Relaxed structures from a DFT study of Ru on Ge's site in GeSi3 (P-4m2)

They can include metastable forms and reference structures, such as a clean host or a free molecule. Learned potentials proposed many of the starting structures, and made any amorphous part.

A periodic cell (Ge11RuSi36, charge -2), relaxed in r2SCAN:
48
Lattice="-3.8855 -7.7711 -5.4926 3.8855 -7.7711 5.4926 -7.7711 3.8855 5.4926" pbc="T T T"
Si -1.99 -9.709 -2.735
Si -5.865 -5.798 -2.693
Si -1.989 -5.795 -2.72
Si -1.913 -11.672 -1.417
Si -5.86 -7.76 -1.39
Si -1.923 -7.754 -1.405
Si -5.894 -3.852 -1.361
Si -1.949 -3.858 -1.38
Ge 0.008 -11.77 0.041
Ge -0.002 -7.778 0.025
Ge -3.878 -7.746 -0.023
Ge -7.893 -3.871 -0.01
Ge -3.913 -3.865 0.026
Ru -11.443 -3.835 0.004
Ge -0.014 -3.783 0.049
Si 0.038 -9.756 1.413
Si -3.86 -9.704 1.352
Si -7.825 -5.816 1.399
Si -3.895 -5.828 1.408
Si 0.028 -5.807 1.414
Si -7.835 -1.937 1.398
Si -3.9 -1.92 1.415
Si -0.057 -1.734 1.399
Si -0.074 -13.77 1.474
Si -5.803 -9.709 2.656
Si -1.932 -9.72 2.739
Si -5.864 -5.841 2.741
Si -1.935 -5.832 2.749
Si -5.875 -1.929 2.735
Si -1.955 -1.944 2.772
Si -5.894 -11.681 3.903
Si -5.843 -7.809 4.062
Si -1.884 -7.784 4.078
Si -5.848 -3.886 4.076
Si -1.948 -3.899 4.094
Si -5.876 0.025 4.068
Si 2.224 -7.796 4.201
Ge -3.873 -7.794 5.449
Ge 0.128 -7.806 5.435
Ge -3.901 -3.905 5.485
Ge 0.022 -3.908 5.479
Ge -3.931 0.01 5.488
Si 0.032 -5.875 6.849
Si -3.9 -5.867 6.861
Si -3.903 -1.939 6.865
Si -1.917 -5.862 8.135
Si -5.795 -5.81 8.261
Si -5.799 -1.986 8.273

A periodic cell (Ge11RuSi36, charge -2, atomic moments summing to 1 μB), relaxed in r2SCAN:
48
Lattice="-3.8855 -7.7711 -5.4926 3.8855 -7.7711 5.4926 -7.7711 3.8855 5.4926" pbc="T T T"
Si -1.956 -9.719 -2.742
Si -5.809 -5.826 -2.748
Si -1.959 -5.816 -2.747
Si -1.936 -11.677 -1.419
Si -5.837 -7.766 -1.406
Si -1.927 -7.766 -1.414
Si -5.818 -3.879 -1.399
Si -1.924 -3.864 -1.415
Ge -0.013 -11.755 0.015
Ge -7.772 -7.769 0.012
Ge -3.877 -7.762 -0.01
Ge -0.005 -7.771 0.01
Ge -7.767 -3.876 -0.014
Ge -3.869 -3.871 -0.002
Ge 0.006 -3.797 0.01
Si 0 -13.779 1.382
Si 0.006 -9.755 1.384
Si -3.887 -9.716 1.384
Si -7.78 -5.815 1.404
Si -3.884 -5.823 1.397
Si -0.001 -5.792 1.379
Si -7.782 -1.947 1.404
Si -3.874 -1.928 1.397
Si 0.02 -1.772 1.376
Si -5.817 -9.741 2.747
Si -1.941 -9.719 2.741
Si 1.931 -9.701 2.744
Si -5.835 -5.837 2.75
Si -1.941 -5.827 2.746
Si 1.922 -5.843 2.741
Si -5.828 -1.932 2.743
Si -1.916 -1.937 2.739
Si -5.87 -11.665 4.135
Si -5.849 -7.793 4.081
Si -1.958 -7.777 4.084
Si 1.981 -7.769 4.111
Si -5.832 -3.883 4.087
Si -1.951 -3.885 4.086
Si -5.828 0.015 4.083
Ge -3.903 -7.775 5.49
Ge 0.01 -7.779 5.46
Ge -3.889 -3.895 5.503
Ge 0.006 -3.9 5.485
Si -3.888 -5.839 6.907
Si 0.01 -5.847 6.884
Si -3.892 -1.945 6.904
Si -1.923 -5.809 8.236
Ru -3.895 -3.886 10.918

A periodic cell (Ge11RuSi36), relaxed in r2SCAN:
48
Lattice="-3.8855 -7.7711 -5.4926 3.8855 -7.7711 5.4926 -7.7711 3.8855 5.4926" pbc="T T T"
Ru -3.882 -7.765 -5.457
Si -1.952 -9.711 -2.756
Si -5.828 -5.835 -2.741
Si -1.941 -11.655 -1.403
Si -5.834 -7.771 -1.395
Si -1.947 -7.774 -1.405
Si -5.84 -3.887 -1.399
Si -1.958 -3.889 -1.407
Ge -3.877 -11.657 0.01
Ge -3.886 -7.77 0.007
Ge -0.004 -7.775 0.001
Ge -7.796 -3.888 0.013
Ge -3.895 -3.882 0.012
Si -0.006 -13.638 1.373
Si -3.886 -9.717 1.408
Si 0.006 -9.714 1.425
Si -7.772 -5.83 1.409
Si -3.881 -5.83 1.405
Si 0.009 -5.833 1.42
Si -7.769 -1.941 1.401
Si -3.886 -1.939 1.405
Si -0.009 -1.904 1.368
Si -9.717 -1.95 2.732
Si -5.829 -1.945 2.747
Si -1.945 -1.939 2.748
Si -5.835 -9.714 2.758
Si -1.943 -9.717 2.757
Si -5.826 -5.823 2.751
Si -1.938 -5.826 2.754
Si -5.91 -11.656 4.14
Si -5.815 -7.77 4.082
Si -1.923 -7.772 4.092
Si -5.826 -3.884 4.094
Si -1.937 -3.886 4.097
Si -5.832 -0.003 4.082
Si 2.028 -7.77 4.155
Ge -7.76 -7.778 5.478
Ge -3.872 -7.774 5.494
Ge 0.024 -7.764 5.512
Ge -3.883 -3.885 5.503
Ge -7.779 0.007 5.473
Ge -3.896 0.005 5.498
Si -3.886 -5.834 6.895
Si -0.006 -5.818 6.913
Si -3.885 -1.937 6.896
Si -5.814 -5.834 8.255
Si -1.958 -5.828 8.252
Si -5.812 -1.937 8.252

A periodic cell (Ge11RuSi36, charge -1, atomic moments summing to 0.5 μB), relaxed in r2SCAN:
48
Lattice="-3.8855 -7.7711 -5.4926 3.8855 -7.7711 5.4926 -7.7711 3.8855 5.4926" pbc="T T T"
Si -1.966 -9.712 -2.744
Si -5.839 -5.818 -2.726
Si -1.964 -5.815 -2.745
Si -1.927 -11.667 -1.415
Si -5.844 -7.765 -1.399
Si -1.936 -7.764 -1.409
Si -5.865 -3.874 -1.386
Si -1.953 -3.875 -1.398
Ge -3.882 -7.757 -0.011
Ge -0.005 -7.776 0.01
Ru -11.576 -3.874 0.017
Ge -7.841 -3.876 -0.006
Ge -3.903 -3.873 0.013
Ge -0.008 -3.827 0.006
Si -0.032 -13.698 1.416
Si -3.872 -9.71 1.375
Si 0.02 -9.739 1.41
Si -7.797 -5.82 1.398
Si -3.888 -5.827 1.403
Si 0.016 -5.814 1.405
Si -7.799 -1.938 1.395
Si -3.89 -1.929 1.405
Si -0.034 -1.835 1.4
Si -5.818 -9.712 2.701
Si -1.937 -9.721 2.744
Si -5.845 -5.832 2.741
Si -1.935 -5.829 2.747
Si -5.849 -1.936 2.736
Si -1.953 -1.947 2.765
Si -5.911 -11.659 4.03
Si -5.827 -7.789 4.067
Si -1.902 -7.779 4.08
Si -5.839 -3.884 4.081
Si -1.946 -3.896 4.097
Si -5.849 0.014 4.069
Si 2.115 -7.784 4.15
Ge -7.762 -7.833 5.498
Ge -3.869 -7.783 5.466
Ge 0.079 -7.783 5.466
Ge -3.896 -3.898 5.492
Ge 0.016 -3.897 5.487
Ge -3.909 0.01 5.487
Si -3.89 -5.852 6.876
Si 0.015 -5.846 6.877
Si -3.893 -1.938 6.872
Si -5.808 -5.831 8.246
Si -1.935 -5.835 8.194
Si -5.809 -1.957 8.247

A periodic cell (Ge23RuSi72), relaxed in r2SCAN:
96
Lattice="7.7711 0 -10.9852 3.8855 11.6566 -5.4926 7.7711 3.8855 10.9852" pbc="T T T"
Si 9.722 7.776 -12.399
Si 9.709 11.653 -12.392
Si 13.6 11.658 -12.393
Ru 7.773 0.006 -10.982
Ge 11.658 7.772 -10.989
Ge 7.77 11.656 -10.981
Ge 11.655 11.652 -10.991
Si 7.767 1.883 -9.627
Si 7.774 5.819 -9.587
Si 11.656 5.829 -9.583
Si 7.764 9.709 -9.582
Si 11.652 9.713 -9.584
Si 15.553 13.601 -9.577
Si 9.714 1.929 -8.261
Si 9.713 5.825 -8.242
Si 9.708 9.717 -8.24
Si 13.597 9.718 -8.242
Si 5.838 3.885 -6.904
Si 9.709 3.876 -6.91
Si 5.834 7.767 -6.902
Si 9.713 7.77 -6.9
Si 13.597 7.773 -6.903
Si 5.763 11.651 -6.851
Si 9.707 11.659 -6.897
Si 13.6 11.661 -6.9
Ge 7.775 3.883 -5.496
Ge 11.652 3.878 -5.499
Ge 7.773 7.766 -5.495
Ge 11.659 7.769 -5.495
Ge 7.756 11.654 -5.488
Ge 11.655 11.657 -5.496
Ge 15.539 11.655 -5.489
Si 3.878 1.943 -4.085
Si 7.772 1.938 -4.095
Si 3.891 5.836 -4.1
Si 7.769 5.824 -4.092
Si 11.664 5.82 -4.093
Si 7.773 9.708 -4.092
Si 11.654 9.713 -4.095
Si 15.543 9.707 -4.093
Si 3.887 9.776 -4.142
Si 11.658 13.599 -4.094
Si 15.542 13.602 -4.092
Si 5.827 1.943 -2.751
Si 9.718 1.946 -2.752
Si 1.949 5.832 -2.756
Si 9.719 5.823 -2.754
Si 5.826 9.727 -2.763
Si 13.598 9.717 -2.753
Si 17.49 13.61 -2.763
Si 5.826 5.831 -2.749
Si 13.612 5.828 -2.739
Si 9.714 9.714 -2.748
Si 13.6 13.6 -2.75
Si 1.945 3.89 -1.413
Si 5.827 3.885 -1.407
Si 9.723 3.885 -1.407
Si 13.668 3.89 -1.356
Si 5.825 7.778 -1.413
Si 9.712 7.767 -1.411
Si 13.6 7.776 -1.41
Si 9.713 11.656 -1.405
Si 13.601 11.657 -1.408
Ge 3.884 3.889 -0.002
Ge 7.775 3.885 -0.004
Ge 11.674 3.89 0.004
Ge 7.77 7.778 -0.006
Ge 11.655 7.77 -0.007
Ge 15.544 7.757 -0.013
Ge 7.771 11.659 0.001
Ge 11.658 11.654 -0.004
Ge 15.544 11.652 -0.009
Si 3.893 1.944 1.398
Si 7.771 5.829 1.394
Si 11.655 5.831 1.403
Si 7.771 9.716 1.402
Si 11.656 9.71 1.399
Si 11.654 13.596 1.397
Si 5.831 1.943 2.744
Si 5.831 5.829 2.741
Si 9.712 5.83 2.743
Si 13.598 5.819 2.739
Si 9.715 9.71 2.744
Si 13.601 9.713 2.738
Si 9.73 13.604 2.76
Si 13.585 13.599 2.753
Si 5.827 3.886 4.086
Si 9.716 3.886 4.086
Si 9.715 7.769 4.089
Si 9.707 11.653 4.085
Ge 7.772 3.886 5.489
Ge 7.768 7.766 5.487
Ge 11.659 7.77 5.486
Ge 11.657 11.672 5.475
Si 7.773 5.827 6.894
Si 9.701 5.823 8.251

A periodic cell (Ge23RuSi72, charge -1, atomic moments summing to 0.5 μB), relaxed in r2SCAN:
96
Lattice="7.7711 0 -10.9852 3.8855 11.6566 -5.4926 7.7711 3.8855 10.9852" pbc="T T T"
Si 9.736 9.72 -13.755
Si 9.72 7.768 -12.408
Si 9.712 11.652 -12.396
Si 13.605 11.653 -12.392
Ge 7.768 3.842 -10.97
Ge 7.783 7.751 -11.004
Ge 11.655 7.77 -10.993
Ge 7.779 11.652 -10.984
Ge 11.658 11.654 -10.992
Si 7.778 5.81 -9.588
Si 11.654 5.822 -9.592
Si 7.788 9.69 -9.605
Si 11.661 9.712 -9.586
Si 15.556 13.599 -9.576
Si 7.735 1.893 -9.533
Si 9.707 1.944 -8.228
Si 5.814 1.963 -8.203
Si 5.833 5.825 -8.243
Si 9.716 5.825 -8.239
Si 9.718 9.712 -8.242
Si 13.604 9.713 -8.242
Si 13.609 13.597 -8.236
Si 5.816 3.901 -6.878
Si 9.724 3.886 -6.888
Si 5.826 7.768 -6.907
Si 9.713 7.768 -6.895
Si 13.6 7.768 -6.901
Si 5.751 11.604 -6.931
Si 9.697 11.655 -6.895
Si 13.605 11.653 -6.892
Ge 3.878 3.912 -5.482
Ge 7.772 3.883 -5.493
Ge 11.667 3.888 -5.484
Ge 3.891 7.822 -5.486
Ge 7.767 7.769 -5.494
Ge 11.661 7.761 -5.491
Ge 7.721 11.645 -5.514
Ge 11.65 11.652 -5.497
Ge 15.556 11.657 -5.494
Si 3.878 9.857 -4.174
Si 7.779 1.937 -4.09
Si 3.889 1.951 -4.097
Si 7.776 5.824 -4.089
Si 11.675 5.822 -4.073
Si 3.885 5.857 -4.088
Si 7.764 9.716 -4.092
Si 11.66 9.708 -4.093
Si 15.548 9.708 -4.096
Si 11.655 13.597 -4.094
Si 15.552 13.605 -4.093
Si 5.831 1.938 -2.751
Si 5.806 9.728 -2.773
Si 9.711 9.708 -2.756
Si 13.606 9.705 -2.751
Si 13.604 13.6 -2.756
Si 1.947 5.816 -2.745
Si 5.83 5.832 -2.746
Si 9.722 5.823 -2.744
Si 13.625 5.801 -2.727
Si 1.934 3.865 -1.404
Si 5.831 3.883 -1.407
Si 9.745 3.882 -1.397
Si 5.824 7.783 -1.416
Si 9.724 7.769 -1.405
Si 13.611 7.76 -1.409
Si 9.713 11.65 -1.412
Si 13.606 11.653 -1.416
Si 13.753 3.865 -1.336
Ru 0.073 0.085 0.007
Ge 3.883 3.873 -0.004
Ge 7.784 3.883 -0.008
Ge 11.721 3.884 -0.013
Ge 7.772 7.771 -0.012
Ge 11.669 7.763 0
Ge 11.66 11.649 -0.013
Ge 7.774 11.656 0.001
Si 3.866 1.925 1.395
Si 7.771 5.826 1.396
Si 11.668 5.82 1.405
Si 7.779 9.708 1.4
Si 11.661 9.709 1.398
Si 11.663 13.583 1.395
Si 5.817 1.937 2.734
Si 5.826 5.824 2.738
Si 9.719 5.822 2.737
Si 9.72 9.714 2.745
Si 13.621 13.576 2.711
Si 9.733 13.614 2.754
Si 5.832 3.88 4.083
Si 9.716 3.882 4.089
Si 9.719 7.767 4.082
Si 9.729 11.66 4.081
Ge 7.772 3.878 5.494
Ge 7.775 7.765 5.485
Si 7.776 5.827 6.891
Si 9.717 5.809 8.231

A periodic cell (Ge11RuSi36), relaxed in HSE06:
48
Lattice="-3.8855 -7.7711 -5.4926 3.8855 -7.7711 5.4926 -7.7711 3.8855 5.4926" pbc="T T T"
Ru -3.882 -7.764 -5.454
Si -1.954 -9.708 -2.756
Si -5.833 -5.836 -2.75
Si -1.95 -11.655 -1.403
Si -5.828 -7.768 -1.399
Si -1.943 -7.771 -1.404
Si -5.847 -3.893 -1.398
Si -1.957 -3.888 -1.409
Ge -3.886 -11.652 0.013
Ge -7.774 -7.768 0.003
Ge -3.883 -7.769 0.008
Ge 0 -7.771 0.008
Ge -7.806 -3.888 0.011
Ge -3.895 -3.883 0.006
Si -0.008 -13.651 1.371
Si -3.886 -9.711 1.414
Si 0.014 -9.723 1.419
Si -7.773 -5.83 1.407
Si -3.881 -5.827 1.406
Si 0.015 -5.82 1.415
Si -7.77 -1.943 1.402
Si -3.885 -1.943 1.406
Si -0.006 -1.89 1.363
Si -9.721 -1.95 2.731
Si -5.829 -1.945 2.749
Si -1.94 -1.936 2.745
Si -5.84 -9.717 2.761
Si -1.936 -9.72 2.757
Si -5.827 -5.833 2.751
Si -1.934 -5.826 2.754
Si -5.923 -11.651 4.149
Si -5.814 -7.776 4.09
Si -1.917 -7.774 4.095
Si -5.829 -3.889 4.091
Si -1.942 -3.883 4.094
Si -5.826 0.002 4.082
Si 2.041 -7.771 4.161
Ge -7.768 -7.793 5.476
Ge -3.868 -7.776 5.495
Ge 0.034 -7.77 5.511
Ge -3.887 -3.887 5.502
Ge -7.776 0.021 5.468
Si -3.887 -5.834 6.894
Si -0.016 -5.822 6.907
Si -3.887 -1.939 6.894
Si -5.811 -5.829 8.259
Si -1.963 -5.816 8.258
Si -5.81 -1.943 8.258

A periodic cell (Ge11RuSi36, charge -1, net moment 1 μB), relaxed in HSE06:
48
Lattice="-3.8855 -7.7711 -5.4926 3.8855 -7.7711 5.4926 -7.7711 3.8855 5.4926" pbc="T T T"
Si -1.971 -9.715 -2.744
Si -5.845 -5.813 -2.724
Si -1.967 -5.812 -2.747
Si -1.93 -11.671 -1.411
Si -5.838 -7.764 -1.402
Si -1.929 -7.763 -1.414
Si -5.877 -3.871 -1.379
Si -1.95 -3.87 -1.4
Ge 0.006 -11.74 0.008
Ge -3.875 -7.754 -0.015
Ge 0 -7.771 0.011
Ru -11.571 -3.873 0.017
Ge -7.858 -3.878 -0.007
Ge -3.904 -3.875 0.005
Ge -0.009 -3.808 0.006
Si -0.038 -13.719 1.422
Si -3.867 -9.702 1.375
Si 0.024 -9.747 1.398
Si -7.801 -5.821 1.397
Si -3.888 -5.825 1.401
Si 0.018 -5.802 1.4
Si -7.8 -1.941 1.395
Si -3.887 -1.935 1.404
Si -0.038 -1.816 1.401
Si -5.814 -9.713 2.702
Si -1.929 -9.72 2.743
Si -5.846 -5.837 2.74
Si -1.933 -5.833 2.745
Si -5.848 -1.933 2.736
Si -1.953 -1.951 2.767
Si -5.922 -11.66 4.026
Si -5.828 -7.793 4.074
Si -1.894 -7.781 4.087
Si -5.838 -3.886 4.077
Si -1.954 -3.901 4.1
Si -5.846 0.019 4.071
Si 2.129 -7.784 4.155
Ge -3.868 -7.784 5.469
Ge 0.093 -7.789 5.465
Ge -3.901 -3.895 5.497
Ge 0.009 -3.893 5.488
Ge -3.903 0.008 5.485
Si -3.893 -5.852 6.875
Si 0.014 -5.85 6.87
Si -3.892 -1.935 6.878
Si -5.811 -5.822 8.247
Si -1.935 -5.832 8.191
Si -5.811 -1.964 8.251

A periodic cell (Ge11RuSi36, charge -2), relaxed in HSE06:
48
Lattice="-3.8855 -7.7711 -5.4926 3.8855 -7.7711 5.4926 -7.7711 3.8855 5.4926" pbc="T T T"
Si -2 -9.713 -2.737
Si -5.874 -5.786 -2.689
Si -2.005 -5.789 -2.727
Si -1.921 -11.678 -1.415
Si -5.851 -7.758 -1.399
Si -1.919 -7.751 -1.416
Si -1.941 -3.853 -1.382
Si -5.905 -3.842 -1.354
Ge -0.003 -11.791 0.043
Ge -0.005 -7.777 0.03
Ge -3.87 -7.739 -0.028
Ge -7.902 -3.867 -0.007
Ge -3.913 -3.864 0.012
Ru -11.43 -3.832 0.004
Ge -0.006 -3.762 0.044
Si -3.853 -9.694 1.35
Si 0.041 -9.768 1.403
Si -7.829 -5.815 1.4
Si -3.894 -5.821 1.404
Si 0.03 -5.792 1.404
Si -7.84 -1.938 1.405
Si -3.897 -1.928 1.416
Si -0.064 -1.714 1.395
Si -0.093 -13.792 1.474
Si -5.798 -9.711 2.658
Si -1.925 -9.713 2.739
Si -5.864 -5.849 2.741
Si -1.931 -5.839 2.746
Si -5.873 -1.929 2.736
Si 1.966 -5.882 2.785
Si -1.954 -1.953 2.776
Si -5.894 -11.686 3.902
Si -5.848 -7.813 4.072
Si -1.878 -7.783 4.093
Si -5.855 -3.89 4.075
Si -1.959 -3.909 4.101
Si -5.863 0.029 4.068
Si 2.243 -7.796 4.209
Ge 0.147 -7.821 5.428
Ge -3.874 -7.795 5.455
Ge -3.912 -3.904 5.492
Ge 0.013 -3.905 5.484
Ge -3.917 0.009 5.489
Si 0.037 -5.888 6.835
Si -3.902 -5.867 6.865
Si -3.904 -1.938 6.874
Si -1.91 -5.86 8.127
Si -5.799 -5.799 8.264

A periodic cell (Ge11RuSi36), relaxed in DD-RSH-CAM:
48
Lattice="-3.8855 -7.7711 -5.4926 3.8855 -7.7711 5.4926 -7.7711 3.8855 5.4926" pbc="T T T"
Ru -3.882 -7.764 -5.45
Si -1.958 -9.708 -2.759
Si -5.831 -5.837 -2.754
Si -1.949 -11.655 -1.408
Si -5.828 -7.768 -1.405
Si -1.944 -7.771 -1.411
Si -5.85 -3.895 -1.403
Si -1.958 -3.889 -1.415
Ge -3.885 -11.652 0.014
Ge -7.773 -7.768 0.003
Ge -3.883 -7.769 0.008
Ge -0.001 -7.772 0.008
Ge -7.811 -3.888 0.01
Ge -3.896 -3.883 0.006
Si -0.008 -13.661 1.367
Si -3.888 -9.712 1.42
Si 0.015 -9.724 1.425
Si -7.775 -5.83 1.412
Si -3.88 -5.827 1.411
Si 0.017 -5.819 1.421
Si -7.771 -1.943 1.406
Si -3.884 -1.942 1.41
Si -0.007 -1.88 1.358
Si -9.724 -1.95 2.727
Si -5.829 -1.944 2.748
Si -1.937 -1.935 2.741
Si -5.841 -9.721 2.765
Si -1.936 -9.721 2.757
Si 1.96 -9.711 2.77
Si -5.827 -5.833 2.751
Si -1.932 -5.826 2.754
Si -5.813 -7.776 4.085
Si -1.913 -7.774 4.09
Si -5.829 -3.888 4.086
Si -1.942 -3.882 4.088
Si -5.827 0.003 4.076
Si -5.937 -11.651 4.153
Si 2.056 -7.771 4.166
Ge -7.767 -7.796 5.477
Ge -3.865 -7.775 5.495
Ge 0.041 -7.769 5.509
Ge -3.886 -3.887 5.502
Ge -7.777 0.024 5.468
Si -3.888 -5.834 6.901
Si -0.017 -5.822 6.913
Si -3.887 -1.94 6.9
Si -1.964 -5.812 8.261
Si -5.809 -1.946 8.262

A periodic cell (Ge11RuSi36, charge -1, net moment 1 μB), relaxed in DD-RSH-CAM:
48
Lattice="-3.8855 -7.7711 -5.4926 3.8855 -7.7711 5.4926 -7.7711 3.8855 5.4926" pbc="T T T"
Si -1.975 -9.716 -2.745
Si -5.843 -5.813 -2.727
Si -1.97 -5.811 -2.749
Si -1.93 -11.672 -1.417
Si -5.837 -7.764 -1.409
Si -1.928 -7.761 -1.421
Si -5.881 -3.872 -1.384
Si -1.952 -3.869 -1.404
Ge 0.007 -11.744 0.009
Ge -3.873 -7.753 -0.016
Ge 0 -7.772 0.012
Ru -11.574 -3.874 0.021
Ge -7.865 -3.877 -0.007
Ge -3.907 -3.875 0.005
Ge -0.009 -3.805 0.006
Si -0.038 -13.727 1.419
Si -3.868 -9.702 1.38
Si 0.025 -9.749 1.404
Si -7.803 -5.821 1.402
Si -3.888 -5.825 1.407
Si 0.02 -5.8 1.404
Si -7.802 -1.94 1.399
Si -3.887 -1.934 1.409
Si -0.037 -1.809 1.399
Si -5.815 -9.718 2.705
Si -1.929 -9.721 2.743
Si -5.847 -5.838 2.741
Si -1.932 -5.833 2.745
Si -5.848 -1.932 2.735
Si -1.95 -1.95 2.764
Si -5.937 -11.659 4.032
Si -5.826 -7.794 4.069
Si -1.888 -7.781 4.082
Si -5.839 -3.885 4.071
Si -1.954 -3.9 4.094
Si -5.846 0.02 4.065
Si 2.141 -7.784 4.155
Ge -3.864 -7.784 5.467
Ge 0.101 -7.79 5.464
Ge -3.901 -3.896 5.497
Ge 0.009 -3.893 5.489
Ge -3.902 0.008 5.485
Si -3.893 -5.852 6.881
Si 0.013 -5.85 6.875
Si -3.893 -1.936 6.883
Si -5.81 -5.82 8.249
Si -1.936 -5.827 8.194
Si -5.81 -1.966 8.254

A periodic cell (Ge11RuSi36, charge -2), relaxed in DD-RSH-CAM:
48
Lattice="-3.8855 -7.7711 -5.4926 3.8855 -7.7711 5.4926 -7.7711 3.8855 5.4926" pbc="T T T"
Si -2.003 -9.713 -2.737
Si -5.87 -5.785 -2.693
Si -2.011 -5.787 -2.729
Si -1.921 -11.679 -1.419
Si -5.848 -7.757 -1.407
Si -1.918 -7.749 -1.423
Si -1.945 -3.85 -1.387
Si -5.91 -3.841 -1.36
Ge -0.001 -11.792 0.043
Ge -0.005 -7.777 0.03
Ge -3.869 -7.737 -0.028
Ge -7.906 -3.867 -0.004
Ge -3.917 -3.864 0.012
Ru -11.431 -3.836 0.008
Ge -0.007 -3.762 0.042
Si 0.043 -9.768 1.408
Si -3.855 -9.693 1.356
Si -7.83 -5.816 1.406
Si -3.894 -5.82 1.41
Si 0.031 -5.791 1.409
Si -7.843 -1.936 1.41
Si -3.897 -1.929 1.421
Si -0.062 -1.712 1.392
Si -0.093 -13.798 1.467
Si -5.8 -9.715 2.661
Si -1.924 -9.713 2.738
Si -5.865 -5.85 2.741
Si -1.931 -5.84 2.746
Si -5.874 -1.928 2.736
Si 1.967 -5.886 2.788
Si -1.95 -1.952 2.772
Si -5.903 -11.684 3.91
Si -5.846 -7.814 4.067
Si -1.871 -7.784 4.087
Si -5.856 -3.889 4.068
Si -1.959 -3.909 4.094
Si -5.862 0.031 4.062
Si 2.251 -7.796 4.213
Ge 0.153 -7.823 5.43
Ge -3.869 -7.795 5.453
Ge -3.912 -3.904 5.491
Ge 0.012 -3.905 5.486
Ge -3.915 0.009 5.487
Si 0.036 -5.888 6.841
Si -3.903 -5.868 6.869
Si -3.905 -1.938 6.879
Si -1.912 -5.854 8.13
Si -5.798 -5.794 8.267
